Relaxed surfaces of Mg2Cu (Fddd)

Miller indices refer to the conventional cell with roughly a = 5.2 Å, b = 9.0 Å, c = 18.1 Å. A slab's termination, or an adsorbate's site, needn't be the most stable one. Unless it was free, the lattice is the bulk crystal's, which may come from another functional.

A (013) slab with N added as an adsorbate (32 Cu, 64 Mg and 1 N atoms), relaxed in r2SCAN with the first 48 atoms held:
97
Lattice="10.442 0 0 0 16.2307 0 0 0 23.1561" pbc="T T F"
Cu 4.465 7.803 6.144
Cu 9.686 7.803 6.144
Cu 0.756 15.918 6.144
Cu 5.977 15.918 6.144
Mg 3.289 3.667 6.216
Mg 8.51 3.667 6.216
Mg 1.932 11.782 6.216
Mg 7.153 11.782 6.216
Mg 3.352 0.29 6.335
Mg 8.573 0.29 6.335
Mg 1.869 8.405 6.335
Mg 7.09 8.405 6.335
Mg 0.627 5.57 6.48
Mg 5.848 5.57 6.48
Mg 4.594 13.685 6.48
Mg 9.815 13.685 6.48
Mg 0.673 2.256 6.913
Mg 5.894 2.256 6.913
Mg 4.548 10.372 6.913
Mg 9.769 10.372 6.913
Cu 3.163 6.085 7.188
Cu 8.384 6.085 7.188
Cu 2.058 14.2 7.188
Cu 7.279 14.2 7.188
Cu 1.894 4.154 8.434
Cu 7.115 4.154 8.434
Cu 3.327 12.269 8.434
Cu 8.548 12.269 8.434
Mg 4.535 7.947 8.708
Mg 9.756 7.947 8.708
Mg 0.686 16.062 8.708
Mg 5.907 16.062 8.708
Mg 3.265 1.864 9.028
Mg 8.486 1.864 9.028
Mg 4.523 4.627 9.036
Mg 9.744 4.627 9.036
Mg 1.956 9.979 9.028
Mg 7.177 9.979 9.028
Mg 0.698 12.743 9.036
Mg 5.919 12.743 9.036
Mg 1.924 6.677 9.485
Mg 7.145 6.677 9.485
Mg 3.297 14.792 9.485
Mg 8.518 14.792 9.485
Cu 0.646 2.336 9.691
Cu 5.867 2.336 9.691
Cu 4.575 10.452 9.691
Cu 9.796 10.452 9.691
Cu 5.85 8.574 10.95
Cu 4.569 0.437 10.963
Cu 9.802 0.471 10.96
Cu 0.661 8.55 10.987
Mg 1.939 4.161 11.129
Mg 7.14 4.234 11.191
Mg 3.314 12.339 11.171
Mg 8.545 12.351 11.173
Mg 1.956 0.918 11.621
Mg 7.17 0.927 11.618
Mg 4.531 6.216 11.601
Mg 9.71 6.286 11.617
Mg 8.479 9.045 11.594
Mg 0.691 14.395 11.62
Mg 5.919 14.394 11.618
Mg 3.262 9.02 11.744
Mg 4.558 2.919 11.949
Mg 0.68 11.069 11.932
Mg 5.961 11.083 11.931
Mg 9.757 2.975 11.952
Cu 1.867 6.622 12.175
Cu 3.317 14.86 12.219
Cu 8.544 14.896 12.199
Cu 7.061 6.811 12.272
Cu 3.128 4.691 13.403
Cu 2.055 12.946 13.444
Cu 7.303 12.968 13.431
Cu 8.399 4.854 13.474
Mg 4.537 0.502 13.75
Mg 9.763 0.528 13.738
Mg 5.484 8.649 13.745
Mg 1.112 8.691 13.781
N 3.309 8.738 13.855
Mg 0.597 5.287 14.148
Mg 5.878 5.257 14.132
Mg 4.603 13.466 14.161
Mg 9.792 13.519 14.178
Mg 1.853 2.445 14.332
Mg 7.09 2.478 14.309
Mg 8.58 10.639 14.293
Mg 3.357 10.709 14.344
Mg 8.565 7.352 14.377
Mg 1.921 15.345 14.447
Mg 7.146 15.361 14.434
Cu 4.458 3.058 14.53
Cu 9.659 3.083 14.516
Cu 0.705 11.304 14.498
Cu 6.017 11.263 14.498
Mg 3.271 6.882 14.578

A (013) slab with N added as an adsorbate (32 Cu, 64 Mg and 1 N atoms), relaxed in r2SCAN with the first 48 atoms held:
97
Lattice="10.442 0 0 0 16.2307 0 0 0 23.1561" pbc="T T F"
Cu 4.465 7.803 6.144
Cu 9.686 7.803 6.144
Cu 0.756 15.918 6.144
Cu 5.977 15.918 6.144
Mg 3.289 3.667 6.216
Mg 8.51 3.667 6.216
Mg 1.932 11.782 6.216
Mg 7.153 11.782 6.216
Mg 3.352 0.29 6.335
Mg 8.573 0.29 6.335
Mg 1.869 8.405 6.335
Mg 7.09 8.405 6.335
Mg 0.627 5.57 6.48
Mg 5.848 5.57 6.48
Mg 4.594 13.685 6.48
Mg 9.815 13.685 6.48
Mg 0.673 2.256 6.913
Mg 5.894 2.256 6.913
Mg 4.548 10.372 6.913
Mg 9.769 10.372 6.913
Cu 3.163 6.085 7.188
Cu 8.384 6.085 7.188
Cu 2.058 14.2 7.188
Cu 7.279 14.2 7.188
Cu 1.894 4.154 8.434
Cu 7.115 4.154 8.434
Cu 3.327 12.269 8.434
Cu 8.548 12.269 8.434
Mg 4.535 7.947 8.708
Mg 9.756 7.947 8.708
Mg 0.686 16.062 8.708
Mg 5.907 16.062 8.708
Mg 3.265 1.864 9.028
Mg 8.486 1.864 9.028
Mg 4.523 4.627 9.036
Mg 9.744 4.627 9.036
Mg 1.956 9.979 9.028
Mg 7.177 9.979 9.028
Mg 0.698 12.743 9.036
Mg 5.919 12.743 9.036
Mg 1.924 6.677 9.485
Mg 7.145 6.677 9.485
Mg 3.297 14.792 9.485
Mg 8.518 14.792 9.485
Cu 0.646 2.336 9.691
Cu 5.867 2.336 9.691
Cu 4.575 10.452 9.691
Cu 9.796 10.452 9.691
Cu 9.744 0.427 10.882
Cu 4.516 0.455 10.983
Cu 5.91 8.549 10.978
Cu 0.68 8.582 10.964
Mg 1.904 4.251 11.206
Mg 7.091 4.256 11.226
Mg 8.502 12.302 11.152
Mg 3.301 12.364 11.22
Mg 7.14 0.9 11.604
Mg 4.588 6.284 11.643
Mg 9.819 6.287 11.624
Mg 3.299 9.053 11.631
Mg 8.529 9.051 11.626
Mg 0.688 14.41 11.584
Mg 5.869 14.377 11.633
Mg 9.63 2.959 11.762
Mg 4.51 2.944 11.903
Mg 5.894 11.055 11.947
Mg 1.786 1.098 11.953
Mg 0.695 11.096 11.957
Cu 1.973 6.77 12.222
Cu 7.222 6.753 12.231
Cu 8.502 14.802 12.172
Cu 3.279 14.932 12.255
Cu 7.258 12.889 13.43
Cu 8.651 4.718 13.506
Cu 3.318 4.827 13.48
Cu 2.009 13.071 13.503
Mg 9.64 0.381 13.602
Mg 4.724 0.52 13.729
Mg 0.751 8.656 13.748
Mg 5.975 8.647 13.762
N 0.974 1.252 14.025
Mg 9.789 13.403 14.115
Cu 10.177 2.829 14.219
Mg 0.755 5.327 14.171
Mg 6.029 5.382 14.179
Mg 4.549 13.499 14.2
Mg 7.383 2.519 14.308
Mg 8.583 10.6 14.325
Mg 3.348 10.666 14.284
Cu 4.827 3.123 14.422
Mg 3.38 7.242 14.442
Mg 8.623 7.215 14.429
Mg 1.842 15.637 14.392
Cu 0.776 11.243 14.513
Cu 5.963 11.229 14.525
Mg 7.168 15.236 14.498
Mg 2.341 2.62 14.553

A (013) slab (32 Cu and 64 Mg atoms), relaxed in r2SCAN with the first 48 atoms held:
96
Lattice="10.442 0 0 0 16.2307 0 0 0 23.1561" pbc="T T F"
Cu 4.465 7.803 6.144
Cu 9.686 7.803 6.144
Cu 0.756 15.918 6.144
Cu 5.977 15.918 6.144
Mg 3.289 3.667 6.216
Mg 8.51 3.667 6.216
Mg 1.932 11.782 6.216
Mg 7.153 11.782 6.216
Mg 3.352 0.29 6.335
Mg 8.573 0.29 6.335
Mg 1.869 8.405 6.335
Mg 7.09 8.405 6.335
Mg 0.627 5.57 6.48
Mg 5.848 5.57 6.48
Mg 4.594 13.685 6.48
Mg 9.815 13.685 6.48
Mg 0.673 2.256 6.913
Mg 5.894 2.256 6.913
Mg 4.548 10.372 6.913
Mg 9.769 10.372 6.913
Cu 3.163 6.085 7.188
Cu 8.384 6.085 7.188
Cu 2.058 14.2 7.188
Cu 7.279 14.2 7.188
Cu 1.894 4.154 8.434
Cu 7.115 4.154 8.434
Cu 3.327 12.269 8.434
Cu 8.548 12.269 8.434
Mg 4.535 7.947 8.708
Mg 9.756 7.947 8.708
Mg 0.686 16.062 8.708
Mg 5.907 16.062 8.708
Mg 3.265 1.864 9.028
Mg 8.486 1.864 9.028
Mg 4.523 4.627 9.036
Mg 9.744 4.627 9.036
Mg 1.956 9.979 9.028
Mg 7.177 9.979 9.028
Mg 0.698 12.743 9.036
Mg 5.919 12.743 9.036
Mg 1.924 6.677 9.485
Mg 7.145 6.677 9.485
Mg 3.297 14.792 9.485
Mg 8.518 14.792 9.485
Cu 0.646 2.336 9.691
Cu 5.867 2.336 9.691
Cu 4.575 10.452 9.691
Cu 9.796 10.452 9.691
Cu 4.57 0.45 10.966
Cu 9.792 0.45 10.966
Cu 0.65 8.565 10.967
Cu 5.87 8.565 10.966
Mg 1.922 4.216 11.177
Mg 7.143 4.217 11.177
Mg 3.298 12.331 11.176
Mg 8.518 12.332 11.177
Mg 1.953 0.919 11.625
Mg 7.174 0.919 11.625
Mg 4.529 6.27 11.626
Mg 9.75 6.27 11.627
Mg 3.266 9.034 11.626
Mg 8.487 9.035 11.626
Mg 0.691 14.385 11.626
Mg 5.912 14.385 11.626
Mg 4.535 2.953 11.952
Mg 9.757 2.953 11.952
Mg 0.685 11.068 11.951
Mg 5.905 11.068 11.952
Cu 1.899 6.743 12.225
Cu 7.12 6.743 12.227
Cu 3.32 14.858 12.226
Cu 8.541 14.86 12.224
Cu 3.167 4.814 13.462
Cu 8.387 4.814 13.463
Cu 2.053 12.929 13.461
Cu 7.273 12.929 13.462
Mg 4.541 0.518 13.749
Mg 9.762 0.518 13.749
Mg 0.676 8.634 13.749
Mg 5.898 8.633 13.748
Mg 0.632 5.33 14.173
Mg 5.851 5.33 14.172
Mg 4.588 13.444 14.171
Mg 9.808 13.445 14.17
Mg 1.872 2.494 14.311
Mg 7.092 2.494 14.311
Mg 3.347 10.606 14.312
Mg 8.568 10.611 14.312
Mg 3.296 7.228 14.443
Mg 8.517 7.228 14.443
Mg 1.922 15.343 14.442
Mg 7.144 15.343 14.441
Cu 4.465 3.094 14.516
Cu 9.686 3.095 14.516
Cu 0.753 11.21 14.515
Cu 5.975 11.21 14.515
